Relaxed structures from a DFT study of these cases:
- pentakis(dimethylamido)tantalum adsorbed on a full inhibitor layer of acetic acid (bound by AcOH + OH* → C2H3O2* + H2O; 0.7 per nm²) on methylated amorphous SiO2 (a model of SiOCH), with 2.8 Si-CH3 and 1.4 OH per nm²
- the reaction O-H* + Ta(NMe2)5 → O-Ta(NMe2)4* + HNMe2 (Ta(NMe2)5 = pentakis(dimethylamido)tantalum) at a full inhibitor layer of acetic acid (bound by AcOH + OH* → C2H3O2* + H2O; 0.7 per nm²) on methylated amorphous SiO2 (a model of SiOCH), with 2.8 Si-CH3 and 1.4 OH per nm²
- the reaction [C2H3O2]* + Ta(NMe2)5 → NMe2* + [C2H3O2]Ta(NMe2)4 (Ta(NMe2)5 = pentakis(dimethylamido)tantalum) at a full inhibitor layer of acetic acid (bound by AcOH + OH* → C2H3O2* + H2O; 0.7 per nm²) on methylated amorphous SiO2 (a model of SiOCH), with 2.8 Si-CH3 and 1.4 OH per nm²

They can include metastable forms and reference structures, such as a clean host or a free molecule. Learned potentials proposed many of the starting structures, and made any amorphous part.

A slab (C6H22O57Si29), relaxed in r2SCAN+rVV10 with the first 34 atoms held:
114
Lattice="12.0481 0 0 -0.1842 12.0409 0 0 0 25" pbc="T T F"
H 6.495 8.504 6
H 1.397 2.37 6.221
H 5.891 4.253 6.189
H 11.44 11.547 6.235
O 0.269 11.591 6.618
O 0.771 2.226 6.933
O 8.161 3.645 7.092
H 10.633 4.226 7.212
Si 6.606 3.958 7.436
Si 6.571 8.685 7.449
Si 0.771 0.764 7.654
O 7.192 10.182 7.744
H 2.94 4.14 7.884
Si 9.444 3.98 8.027
O 5.941 2.668 8.148
O 7.549 7.546 8.092
O 5.076 8.57 8.086
O 2.237 0.405 8.21
O 6.488 5.182 8.481
O 9.145 0.083 8.704
O 11.695 0.874 8.784
O 9.067 5.368 8.81
O 3.884 10.753 8.875
O 9.703 2.679 8.951
Si 7.654 6.183 8.968
Si 7.948 10.878 9.001
Si 3.326 0.06 9.347
Si 10.2 1.178 9.301
Si 4.285 9.267 9.312
O 8.806 9.659 9.647
O 2.968 8.441 9.835
O 6.863 11.426 10.101
O 5.329 9.28 10.562
O 2.308 11.819 10.685
Si 3.014 4.296 9.331
O 3.008 5.891 9.465
O 4.475 1.163 9.659
Si 5.365 2.514 9.667
O 4.384 3.746 9.99
O 1.804 3.595 10.154
O 7.305 6.458 10.516
Si 2.849 7.022 10.578
O 6.54 2.628 10.802
O 10.323 1.091 10.906
Si 9.199 9.48 11.215
O 1.408 6.79 11.289
O 11.731 3.262 11.549
O 10.673 10.023 11.497
O 4.138 7.027 11.576
Si 1.306 3.308 11.671
O 9.017 7.965 11.717
Si 7.088 11.466 11.715
Si 10.471 2.337 11.927
O 9.041 3.154 11.882
Si 7.675 7.087 11.95
Si 4.969 8.397 11.918
Si 7.575 2.411 12.031
Si 2.003 0.285 12.138
O 7.932 0.846 12.062
O 8.17 10.35 12.099
O 1.966 1.922 12.219
O 0.308 11.82 12.294
O 6.41 7.958 12.516
O 1.69 4.571 12.646
O 5.858 11.271 12.743
Si 1.158 6.117 12.751
Si 11.443 10.606 12.791
O 3.988 9.229 12.886
O 8.009 5.96 13.032
O 2.758 11.586 13.223
O 0.267 9.352 13.308
O 10.767 1.821 13.424
O 11.696 6.119 13.354
O 7.055 2.762 13.528
H 9.197 3.884 13.738
O 1.927 7.164 13.743
O 10.403 11.242 13.894
Si 3.35 10.271 13.962
Si 1.136 8.471 14.357
Si 5.949 11.249 14.409
Si 10.279 0.695 14.466
O 9.157 4.267 14.624
Si 8.5 5.766 14.574
H 7.067 9.128 14.669
O 8.746 1.01 14.812
H 8.269 10.404 14.752
O 6.202 0.733 14.929
Si 7.349 1.871 14.897
Si 11.305 6.468 14.935
O 2.27 9.481 14.89
O 9.714 6.791 14.968
C 7.26 10.133 15.047
O 4.524 10.711 14.956
O 1.041 0.378 15.191
H 6.228 5.46 15.428
O 0.065 7.835 15.393
H 11.4 4.152 15.747
C 7.093 6.058 15.718
H 6.803 7.109 15.664
O 11.038 0.902 15.928
H 0.882 5.014 16.022
C 11.84 5.101 16.048
C 0.318 0.707 16.097
H 7.202 10.105 16.138
C 7.222 2.774 16.488
H 6.312 3.373 16.531
H 8.08 3.409 16.688
H 7.344 5.835 16.755
H 11.55 5.311 17.08
H 7.153 2.016 17.272
C 0.749 0.95 17.506
H 1.81 0.743 17.608
H 0.537 1.987 17.773
H 0.168 0.32 18.181

A slab (C16H52N5O57Si29Ta), relaxed in r2SCAN+rVV10 with the first 34 atoms held:
160
Lattice="12.0481 0 0 -0.1842 12.0409 0 0 0 30" pbc="T T F"
H 6.495 8.504 6
H 1.397 2.37 6.221
H 5.891 4.253 6.189
H 11.44 11.547 6.236
O 0.269 11.591 6.618
O 0.771 2.226 6.933
O 8.161 3.645 7.092
H 10.633 4.226 7.212
Si 6.606 3.958 7.436
Si 6.571 8.685 7.449
Si 0.771 0.764 7.654
O 7.192 10.182 7.744
H 2.94 4.14 7.884
Si 9.444 3.98 8.027
O 5.941 2.668 8.148
O 7.549 7.546 8.092
O 5.076 8.57 8.086
O 2.237 0.405 8.21
O 6.488 5.182 8.481
O 9.145 0.083 8.704
O 11.695 0.874 8.784
O 9.067 5.368 8.81
O 3.884 10.753 8.875
O 9.703 2.679 8.951
Si 7.654 6.183 8.968
Si 7.948 10.878 9.001
Si 3.326 0.06 9.346
Si 10.2 1.178 9.301
Si 4.285 9.267 9.312
O 8.806 9.659 9.647
O 2.968 8.441 9.835
O 6.863 11.426 10.101
O 5.329 9.28 10.562
O 2.308 11.819 10.685
Si 3.014 4.297 9.329
O 3.023 5.891 9.467
O 4.475 1.161 9.663
Si 5.367 2.513 9.669
O 4.377 3.738 9.993
O 1.792 3.603 10.143
O 7.3 6.466 10.515
Si 2.853 7.023 10.576
O 6.539 2.632 10.803
O 10.315 1.077 10.904
Si 9.198 9.479 11.214
O 1.405 6.796 11.271
O 11.717 3.243 11.54
O 10.68 10.016 11.479
O 4.131 7.035 11.587
Si 1.285 3.313 11.655
O 9.011 7.967 11.723
Si 7.089 11.468 11.716
Si 10.463 2.311 11.943
O 9.042 3.146 11.883
Si 4.967 8.404 11.92
Si 7.572 2.417 12.038
Si 7.667 7.089 11.952
Si 1.998 0.294 12.127
O 7.918 0.85 12.067
O 8.177 10.356 12.098
O 1.966 1.931 12.206
O 0.307 11.836 12.317
O 6.405 7.966 12.521
O 1.664 4.578 12.632
Si 1.14 6.129 12.729
O 5.86 11.262 12.746
Si 11.433 10.606 12.778
O 3.975 9.254 12.87
O 7.991 5.954 13.029
O 11.671 6.163 13.305
O 0.29 9.368 13.286
O 2.715 11.616 13.271
O 10.767 1.796 13.428
O 7.052 2.777 13.53
H 9.218 3.876 13.728
O 1.92 7.162 13.729
O 10.414 11.234 13.885
Si 3.347 10.279 13.961
Si 1.132 8.471 14.343
Si 5.957 11.261 14.413
Si 10.322 0.682 14.537
H 2.736 3.248 14.521
O 9.175 4.267 14.612
Si 8.491 5.753 14.567
H 7.046 9.127 14.747
H 8.266 10.394 14.725
O 8.768 1.048 14.817
O 6.213 0.746 14.922
Si 7.366 1.888 14.903
Si 11.285 6.477 14.897
O 9.694 6.797 14.949
O 2.269 9.481 14.889
O 4.518 10.733 14.953
C 7.263 10.148 15.067
H 2.957 1.642 15.193
H 1.348 2.397 15.268
C 2.419 2.586 15.324
O 0.046 7.844 15.367
H 11.55 4.124 15.495
H 6.246 5.357 15.46
H 0.39 11.346 15.511
H 6.742 7.042 15.643
C 7.083 6.007 15.719
C 11.853 5.073 15.937
N 11.196 0.783 15.974
H 0.894 5.089 16.021
H 3.016 6.572 16.23
H 7.244 10.177 16.159
C 0.029 11.919 16.364
C 7.224 2.78 16.495
C 2.801 3.164 16.641
H 6.247 3.256 16.593
H 10.078 2.416 16.68
H 8.006 3.513 16.661
H 1.06 0.441 16.772
O 3.969 3.688 16.774
H 7.353 5.822 16.759
H 4.612 6.301 16.94
C 10.805 1.69 17.043
H 11.457 5.114 16.954
H 4.577 1.443 17.108
H 11.745 11.208 17.132
C 3.606 6.661 17.155
H 7.291 2.019 17.277
H 11.678 2.237 17.413
H 3.665 7.732 17.394
O 2.05 3.14 17.647
H 1.113 6.711 17.75
H 10.354 1.144 17.884
C 4.576 1.106 18.142
N 3.009 5.912 18.246
H 3.755 0.384 18.272
H 5.511 0.549 18.301
C 1.743 6.509 18.625
Ta 3.785 4.141 18.867
H 7.557 4.739 19.042
H 6.457 6.85 19.043
N 4.461 2.21 19.07
H 1.903 7.476 19.125
H 1.192 5.855 19.3
H 6.667 3.255 19.419
N 5.498 5.003 19.424
H 4.759 6.969 19.553
C 6.758 4.309 19.661
C 5.687 6.421 19.698
H 1.606 2.344 19.936
C 4.725 1.727 20.416
H 5.735 1.296 20.492
N 2.646 4.078 20.485
H 4.018 0.935 20.704
C 1.605 3.1 20.72
H 0.613 3.573 20.739
H 7.07 4.416 20.709
H 6.027 6.568 20.732
H 4.65 2.532 21.148
H 3.482 5.808 21.333
C 2.727 5.052 21.552
H 1.75 2.604 21.69
H 1.766 5.566 21.696
H 2.988 4.571 22.505

A slab (C6H25NO55Si29), relaxed in r2SCAN+rVV10 with the first 34 atoms held:
116
Lattice="12.0481 0 0 -0.1842 12.0409 0 0 0 30" pbc="T T F"
H 6.495 8.504 6
H 1.397 2.37 6.221
H 5.891 4.253 6.189
H 11.44 11.547 6.235
O 0.269 11.591 6.618
O 0.771 2.226 6.933
O 8.161 3.645 7.092
H 10.633 4.226 7.212
Si 6.606 3.958 7.436
Si 6.571 8.685 7.449
Si 0.771 0.764 7.654
O 7.192 10.182 7.744
H 2.94 4.14 7.884
Si 9.444 3.98 8.027
O 5.941 2.668 8.148
O 7.549 7.546 8.092
O 5.076 8.57 8.086
O 2.237 0.405 8.21
O 6.488 5.182 8.481
O 9.145 0.083 8.704
O 11.695 0.874 8.784
O 9.067 5.368 8.81
O 3.884 10.753 8.875
O 9.703 2.679 8.951
Si 7.654 6.183 8.968
Si 7.948 10.878 9.001
Si 3.326 0.06 9.346
Si 10.2 1.178 9.301
Si 4.285 9.267 9.312
O 8.806 9.659 9.647
O 2.968 8.441 9.835
O 6.863 11.426 10.101
O 5.329 9.28 10.562
O 2.308 11.819 10.685
Si 3.013 4.296 9.332
O 3.014 5.891 9.467
O 4.474 1.162 9.662
Si 5.367 2.514 9.668
O 4.381 3.742 9.991
O 1.799 3.6 10.155
O 7.305 6.464 10.516
Si 2.85 7.023 10.578
O 6.54 2.627 10.803
O 10.316 1.08 10.904
Si 9.202 9.481 11.212
O 1.406 6.794 11.283
O 10.683 10.024 11.473
O 11.726 3.242 11.552
O 4.135 7.031 11.582
Si 1.295 3.313 11.67
O 9.016 7.969 11.722
Si 7.091 11.466 11.714
Si 10.463 2.316 11.942
O 9.041 3.15 11.878
Si 4.968 8.401 11.917
Si 7.575 2.416 12.037
Si 7.673 7.09 11.952
Si 2.006 0.296 12.132
O 7.92 0.848 12.078
O 8.18 10.355 12.096
O 1.976 1.931 12.219
O 0.312 11.844 12.325
O 6.407 7.964 12.519
O 1.673 4.578 12.646
Si 1.148 6.127 12.744
O 5.858 11.253 12.737
Si 11.428 10.618 12.775
O 3.971 9.246 12.865
O 8 5.959 13.033
O 11.683 6.145 13.336
O 0.278 9.377 13.289
O 2.729 11.613 13.265
O 10.749 1.804 13.432
O 7.053 2.778 13.529
O 1.92 7.174 13.737
H 9.222 3.877 13.781
O 10.396 11.251 13.868
Si 3.354 10.277 13.956
Si 1.13 8.484 14.342
Si 5.963 11.247 14.402
Si 10.31 0.691 14.542
Si 8.489 5.775 14.577
O 9.147 4.278 14.657
H 7.086 9.13 14.704
H 8.284 10.415 14.72
O 6.215 0.732 14.908
O 8.768 1.071 14.864
Si 7.35 1.887 14.901
Si 11.292 6.492 14.919
O 2.267 9.494 14.884
O 4.533 10.709 14.946
O 9.701 6.811 14.952
C 7.283 10.147 15.047
H 0.441 11.443 15.347
H 6.221 5.47 15.442
O 0.049 7.863 15.374
H 11.496 4.16 15.635
C 7.085 6.072 15.723
H 6.794 7.123 15.668
N 11.188 0.753 15.978
C 11.84 5.121 16.016
H 0.883 5.109 16.077
H 7.252 10.154 16.139
C 0.412 0.083 16.169
H 1.241 0.799 16.235
C 7.13 2.795 16.482
H 6.164 3.299 16.505
H 7.912 3.519 16.689
H 7.34 5.854 16.76
H 9.925 2.169 16.879
H 11.453 5.249 17.03
C 10.837 1.613 17.093
H 0.22 11.531 17.091
H 7.124 2.045 17.277
H 11.634 2.337 17.3
H 10.676 1.022 18.003
